Relaxed structures from a DFT study of acetylacetone (enol) adsorbed on bare Si(100), with buckled dimers (p(2×2))

They can include metastable forms and reference structures, such as a clean host or a free molecule. Learned potentials proposed many of the starting structures, and made any amorphous part.

A slab (C5H24O2Si56), relaxed in r2SCAN+rVV10 with the first 32 atoms held:
87
Lattice="10.8715 0 0 0 10.8715 0 0 0 30" pbc="T T F"
H 0.814 0.797 5.007
H 6.227 0.815 5
H 1.92 1.904 5.007
H 7.338 1.927 5
H 3.515 3.532 5.007
H 8.969 3.509 5
H 4.622 4.638 5.007
H 10.08 4.62 5
H 6.25 6.233 5.007
H 0.791 6.251 5
H 7.356 7.339 5.007
H 1.903 7.362 5
H 3.533 8.945 5
H 8.951 8.968 5.007
H 4.644 10.056 5
H 10.057 10.074 5.007
Si 0 0 5.929
Si 5.436 0 5.929
Si 2.718 2.718 5.929
Si 8.154 2.718 5.929
Si 0 5.436 5.929
Si 5.436 5.436 5.929
Si 2.718 8.154 5.929
Si 8.154 8.154 5.929
Si 4.077 1.359 7.287
Si 9.513 1.359 7.287
Si 1.359 4.077 7.287
Si 6.795 4.077 7.287
Si 4.077 6.795 7.287
Si 9.513 6.795 7.287
Si 1.359 9.513 7.287
Si 6.795 9.513 7.287
Si 8.134 0.016 8.645
Si 5.481 2.671 8.644
Si 10.829 2.759 8.639
Si 2.71 5.44 8.647
Si 8.164 5.429 8.645
Si 0.04 8.112 8.641
Si 5.405 8.195 8.641
Si 2.729 10.863 8.643
Si 1.334 1.376 9.906
Si 4.098 4.045 9.911
Si 6.787 6.822 9.919
Si 9.524 9.495 9.896
Si 6.809 1.343 10.11
Si 9.488 4.091 10.086
Si 1.375 6.773 10.089
Si 4.075 9.54 10.08
Si 10.835 0.024 11.212
Si 2.711 2.71 11.246
Si 5.436 5.435 11.23
Si 8.143 8.185 11.246
Si 8.156 2.728 11.509
Si 0.004 5.416 11.488
Si 2.744 8.149 11.461
Si 5.43 10.868 11.52
Si 4.216 6.793 12.75
Si 9.477 6.875 12.739
Si 1.286 9.566 12.668
Si 9.637 1.345 12.751
Si 4.075 1.505 12.79
Si 1.344 3.923 12.771
Si 6.641 4.077 12.768
Si 6.824 9.398 12.774
Si 2.002 0.736 13.528
Si 3.401 4.739 13.492
Si 7.402 6.149 13.507
Si 10.348 8.728 13.891
Si 8.663 10.396 13.87
Si 0.398 2.291 14.221
Si 4.982 3.178 14.218
Si 5.853 7.736 14.193
O 8.493 10.675 15.528
H 1.698 7.66 15.701
C 10.701 8.729 15.805
H 0.286 6.629 16.003
O 0.566 9.954 16.046
H 10.802 10.679 16.113
C 0.743 7.595 16.227
C 8.415 9.629 16.422
C 9.393 8.714 16.541
H 6.3 9.658 16.627
H 0.939 7.653 17.302
H 9.249 7.933 17.28
C 7.191 9.687 17.261
H 7.167 10.631 17.811
H 7.152 8.859 17.965

A slab (C5H24O2Si56), relaxed in r2SCAN+rVV10 with the first 32 atoms held:
87
Lattice="10.8715 0 0 0 10.8715 0 0 0 30" pbc="T T F"
H 0.814 0.797 5.007
H 6.227 0.815 5
H 1.92 1.904 5.007
H 7.338 1.927 5
H 3.515 3.532 5.007
H 8.969 3.509 5
H 4.622 4.638 5.007
H 10.08 4.62 5
H 6.25 6.233 5.007
H 0.791 6.251 5
H 7.356 7.339 5.007
H 1.903 7.362 5
H 3.533 8.945 5
H 8.951 8.968 5.007
H 4.644 10.056 5
H 10.057 10.074 5.007
Si 0 0 5.929
Si 5.436 0 5.929
Si 2.718 2.718 5.929
Si 8.154 2.718 5.929
Si 0 5.436 5.929
Si 5.436 5.436 5.929
Si 2.718 8.154 5.929
Si 8.154 8.154 5.929
Si 4.077 1.359 7.287
Si 9.513 1.359 7.287
Si 1.359 4.077 7.287
Si 6.795 4.077 7.287
Si 4.077 6.795 7.287
Si 9.513 6.795 7.287
Si 1.359 9.513 7.287
Si 6.795 9.513 7.287
Si 8.143 0.009 8.645
Si 5.473 2.68 8.642
Si 10.84 2.757 8.644
Si 8.165 5.425 8.642
Si 2.699 5.454 8.645
Si 0.047 8.106 8.641
Si 5.395 8.19 8.642
Si 2.728 10.863 8.646
Si 1.353 1.383 9.923
Si 4.087 4.062 9.901
Si 6.772 6.806 9.91
Si 9.535 9.484 9.899
Si 6.809 1.344 10.09
Si 9.507 4.103 10.082
Si 1.374 6.781 10.111
Si 4.05 9.52 10.086
Si 2.697 2.759 11.249
Si 5.394 5.464 11.224
Si 8.15 8.153 11.232
Si 10.868 10.866 11.228
Si 8.174 2.716 11.473
Si 10.865 5.434 11.514
Si 2.721 8.161 11.519
Si 5.436 10.853 11.479
Si 4.022 1.425 12.729
Si 6.714 4.131 12.695
Si 9.658 1.361 12.751
Si 1.385 3.977 12.78
Si 4.194 6.769 12.768
Si 9.516 6.951 12.773
Si 6.787 9.368 12.756
Si 1.195 9.508 12.772
Si 1.936 0.719 13.504
Si 7.437 6.202 13.493
Si 8.839 10.184 13.485
Si 4.855 3.292 13.875
Si 3.19 4.976 13.919
Si 0.411 2.319 14.2
Si 5.842 7.738 14.209
Si 10.408 8.612 14.225
O 5.154 3.032 15.518
C 3.082 5.057 15.868
H 1.211 6.128 15.943
H 7.531 4.108 16.045
H 2.645 7.166 16.001
H 3.062 3.14 16.295
O 2.412 3.853 16.3
C 5.414 4.181 16.258
C 2.225 6.216 16.337
C 4.48 5.133 16.411
C 6.78 4.198 16.838
H 4.75 6.009 16.991
H 6.961 5.114 17.398
H 2.169 6.221 17.43
H 6.922 3.339 17.499

A slab (C5H24O2Si56), relaxed in r2SCAN+rVV10 with the first 32 atoms held:
87
Lattice="10.8715 0 0 0 10.8715 0 0 0 30" pbc="T T F"
H 0.814 0.797 5.007
H 6.227 0.815 5
H 1.92 1.904 5.007
H 7.338 1.927 5
H 3.515 3.532 5.007
H 8.969 3.509 5
H 4.622 4.638 5.007
H 10.08 4.62 5
H 6.25 6.233 5.007
H 0.791 6.251 5
H 7.356 7.339 5.007
H 1.903 7.362 5
H 3.533 8.945 5
H 8.951 8.968 5.007
H 4.644 10.056 5
H 10.057 10.074 5.007
Si 0 0 5.929
Si 5.436 0 5.929
Si 2.718 2.718 5.929
Si 8.154 2.718 5.929
Si 0 5.436 5.929
Si 5.436 5.436 5.929
Si 2.718 8.154 5.929
Si 8.154 8.154 5.929
Si 4.077 1.359 7.287
Si 9.513 1.359 7.287
Si 1.359 4.077 7.287
Si 6.795 4.077 7.287
Si 4.077 6.795 7.287
Si 9.513 6.795 7.287
Si 1.359 9.513 7.287
Si 6.795 9.513 7.287
Si 8.143 0.012 8.646
Si 5.478 2.68 8.641
Si 10.825 2.764 8.643
Si 2.708 5.446 8.643
Si 8.173 5.419 8.645
Si 0.03 8.115 8.643
Si 5.398 8.193 8.64
Si 2.727 10.864 8.647
Si 1.332 1.384 9.906
Si 4.099 4.061 9.91
Si 6.78 6.807 9.898
Si 9.513 9.486 9.921
Si 6.823 1.355 10.089
Si 9.499 4.091 10.11
Si 1.365 6.77 10.08
Si 4.067 9.531 10.088
Si 2.719 2.716 11.237
Si 5.479 5.402 11.223
Si 8.162 8.116 11.245
Si 10.868 10.867 11.233
Si 5.436 0.023 11.481
Si 8.152 2.717 11.522
Si 0.007 5.44 11.513
Si 2.707 8.152 11.465
Si 4.169 6.744 12.686
Si 6.843 9.448 12.734
Si 1.236 9.516 12.742
Si 9.675 1.367 12.776
Si 4.095 1.513 12.763
Si 1.361 3.929 12.775
Si 6.685 4.114 12.777
Si 9.48 6.901 12.766
Si 2.046 0.697 13.489
Si 3.441 4.681 13.495
Si 8.92 10.168 13.514
Si 7.677 5.915 13.931
Si 6.009 7.591 13.897
Si 0.469 2.262 14.222
Si 5.036 3.145 14.216
Si 10.472 8.567 14.171
O 5.608 7.84 15.502
C 7.797 5.845 15.88
H 9.653 4.726 15.97
H 9.261 7.171 15.998
H 8.2 3.724 16.056
H 3.315 6.702 16.145
C 5.442 6.708 16.271
O 8.349 7.1 16.318
C 8.637 4.676 16.37
C 6.398 5.776 16.419
C 4.1 6.653 16.909
H 6.148 4.912 17.023
H 8.695 4.692 17.463
H 3.973 5.745 17.496
H 3.959 7.522 17.557

A slab (C5H24O2Si56), relaxed in r2SCAN+rVV10 with the first 32 atoms held:
87
Lattice="10.8715 0 0 0 10.8715 0 0 0 30" pbc="T T F"
H 0.814 0.797 5.007
H 6.227 0.815 5
H 1.92 1.904 5.007
H 7.338 1.927 5
H 3.515 3.532 5.007
H 8.969 3.509 5
H 4.622 4.638 5.007
H 10.08 4.62 5
H 6.25 6.233 5.007
H 0.791 6.251 5
H 7.356 7.339 5.007
H 1.903 7.362 5
H 3.533 8.945 5
H 8.951 8.968 5.007
H 4.644 10.056 5
H 10.057 10.074 5.007
Si 0 0 5.929
Si 5.436 0 5.929
Si 2.718 2.718 5.929
Si 8.154 2.718 5.929
Si 0 5.436 5.929
Si 5.436 5.436 5.929
Si 2.718 8.154 5.929
Si 8.154 8.154 5.929
Si 4.077 1.359 7.287
Si 9.513 1.359 7.287
Si 1.359 4.077 7.287
Si 6.795 4.077 7.287
Si 4.077 6.795 7.287
Si 9.513 6.795 7.287
Si 1.359 9.513 7.287
Si 6.795 9.513 7.287
Si 5.477 2.672 8.64
Si 10.848 2.756 8.645
Si 8.171 5.425 8.642
Si 2.683 5.459 8.637
Si 5.392 8.204 8.637
Si 2.73 10.864 8.648
Si 8.149 10.87 8.649
Si 0.036 8.112 8.651
Si 1.36 1.383 9.931
Si 4.076 4.065 9.868
Si 6.784 6.829 9.887
Si 9.524 9.478 9.935
Si 6.81 1.323 10.09
Si 9.521 4.099 10.084
Si 1.361 6.777 10.115
Si 4.054 9.533 10.098
Si 5.387 5.477 11.141
Si 0.004 0 11.242
Si 2.723 2.759 11.245
Si 8.149 8.132 11.269
Si 8.185 2.697 11.45
Si 10.854 5.439 11.543
Si 2.722 8.152 11.504
Si 5.449 10.847 11.517
Si 6.719 4.184 12.544
Si 4.231 6.764 12.716
Si 9.642 1.339 12.761
Si 4.06 1.479 12.754
Si 1.399 3.955 12.776
Si 9.435 6.899 12.807
Si 6.756 9.308 12.804
Si 1.214 9.502 12.774
Si 1.98 0.71 13.509
Si 8.814 10.147 13.491
Si 7.486 5.979 13.815
Si 5.001 3.362 13.872
Si 3.184 5.017 13.899
Si 0.425 2.291 14.187
Si 10.396 8.594 14.18
Si 5.806 7.672 14.268
O 7.891 5.207 15.318
O 2.794 5.421 15.464
C 5.472 3.06 15.665
H 3.319 6.145 15.824
H 4.499 1.176 15.992
H 3.462 2.564 16.226
C 7.683 4.326 16.224
C 4.48 2.196 16.39
C 6.557 3.475 16.411
H 9.675 3.84 16.689
C 8.799 4.245 17.211
H 6.597 3.04 17.408
H 4.67 2.153 17.464
H 9.073 5.248 17.544
H 8.57 3.609 18.061
